Relaxed structures: P63/mmc Ti2AlC(0001) on P63/mmc C(0001)

12 cells of Ti2AlC(0001) on 19 of C(0001), with [1-100] along [7-810]; the film is strained by +1.3% and +1.3% in the plane and −0.6% along its normal. The learned potential PET-MAD placed the film on the substrate, for up to three pairs of terminations. DFT then relaxed up to 6 Å on each side of the interface, with the rest of the substrate held and the rest of the film rigid, and the same atoms of each slab alone.

The strained slab of P63/mmc Ti2AlC(0001) alone (24 Al, 24 C and 48 Ti atoms), relaxed in r2SCAN+rVV10:
96
Lattice="-1.228 -10.6348 0 8.596 -6.3809 0 0 0 25.6" pbc="T T F"
Ti 6.83 -16.315 7.167
Ti 5.602 -13.48 7.167
Ti 2.532 -13.125 7.167
Ti 7.444 -10.998 7.167
Ti 4.374 -10.643 7.167
Ti 1.304 -10.289 7.167
Ti 6.216 -8.162 7.167
Ti 3.146 -7.808 7.167
Ti 0.076 -7.453 7.167
Ti 4.988 -5.326 7.167
Ti 1.918 -4.972 7.167
Ti 0.69 -2.136 7.167
C 7.033 -14.544 8.264
C 3.963 -14.189 8.264
C 5.805 -11.708 8.264
C 2.735 -11.354 8.264
C -0.335 -10.999 8.264
C 7.647 -9.226 8.264
C 4.577 -8.872 8.264
C 1.507 -8.517 8.264
C 6.419 -6.391 8.264
C 3.349 -6.036 8.264
C 0.279 -5.682 8.264
C 2.121 -3.2 8.264
Ti 5.397 -15.252 9.434
Ti 7.239 -12.771 9.434
Ti 4.169 -12.416 9.434
Ti 1.099 -12.062 9.434
Ti 6.011 -9.935 9.434
Ti 2.941 -9.58 9.434
Ti -0.129 -9.226 9.434
Ti 7.853 -7.453 9.434
Ti 4.784 -7.099 9.434
Ti 1.714 -6.744 9.434
Ti 3.555 -4.263 9.434
Ti 0.485 -3.908 9.434
Al 6.823 -16.318 11.684
Al 5.595 -13.482 11.684
Al 2.525 -13.127 11.684
Al 7.437 -11 11.684
Al 4.367 -10.646 11.684
Al 1.297 -10.291 11.684
Al 6.209 -8.164 11.684
Al 3.139 -7.81 11.684
Al 0.069 -7.455 11.684
Al 4.981 -5.328 11.684
Al 1.911 -4.974 11.684
Al 0.683 -2.138 11.684
Ti 5.391 -15.258 13.92
Ti 7.233 -12.776 13.92
Ti 4.163 -12.422 13.92
Ti 1.093 -12.068 13.92
Ti 6.005 -9.941 13.92
Ti 2.935 -9.586 13.92
Ti -0.135 -9.232 13.92
Ti 7.847 -7.459 13.92
Ti 4.777 -7.105 13.92
Ti 1.707 -6.75 13.92
Ti 3.549 -4.269 13.92
Ti 0.479 -3.914 13.92
C 7.028 -14.549 15.057
C 3.958 -14.195 15.057
C 5.8 -11.713 15.057
C 2.73 -11.359 15.057
C -0.34 -11.004 15.057
C 7.642 -9.232 15.057
C 4.572 -8.877 15.057
C 1.502 -8.523 15.057
C 6.414 -6.396 15.057
C 3.344 -6.041 15.057
C 0.274 -5.687 15.057
C 2.116 -3.205 15.057
Ti 6.824 -16.321 16.208
Ti 5.596 -13.485 16.208
Ti 2.526 -13.131 16.208
Ti 7.438 -11.004 16.208
Ti 4.368 -10.649 16.208
Ti 1.298 -10.295 16.208
Ti 6.21 -8.168 16.208
Ti 3.14 -7.813 16.208
Ti 0.07 -7.459 16.208
Ti 4.982 -5.332 16.208
Ti 1.912 -4.977 16.208
Ti 0.684 -2.142 16.208
Al 5.397 -15.262 18.428
Al 7.239 -12.781 18.428
Al 4.169 -12.426 18.428
Al 1.099 -12.072 18.428
Al 6.011 -9.945 18.428
Al 2.941 -9.59 18.428
Al -0.129 -9.236 18.428
Al 7.853 -7.463 18.428
Al 4.783 -7.109 18.428
Al 1.713 -6.755 18.428
Al 3.555 -4.273 18.428
Al 0.485 -3.919 18.428
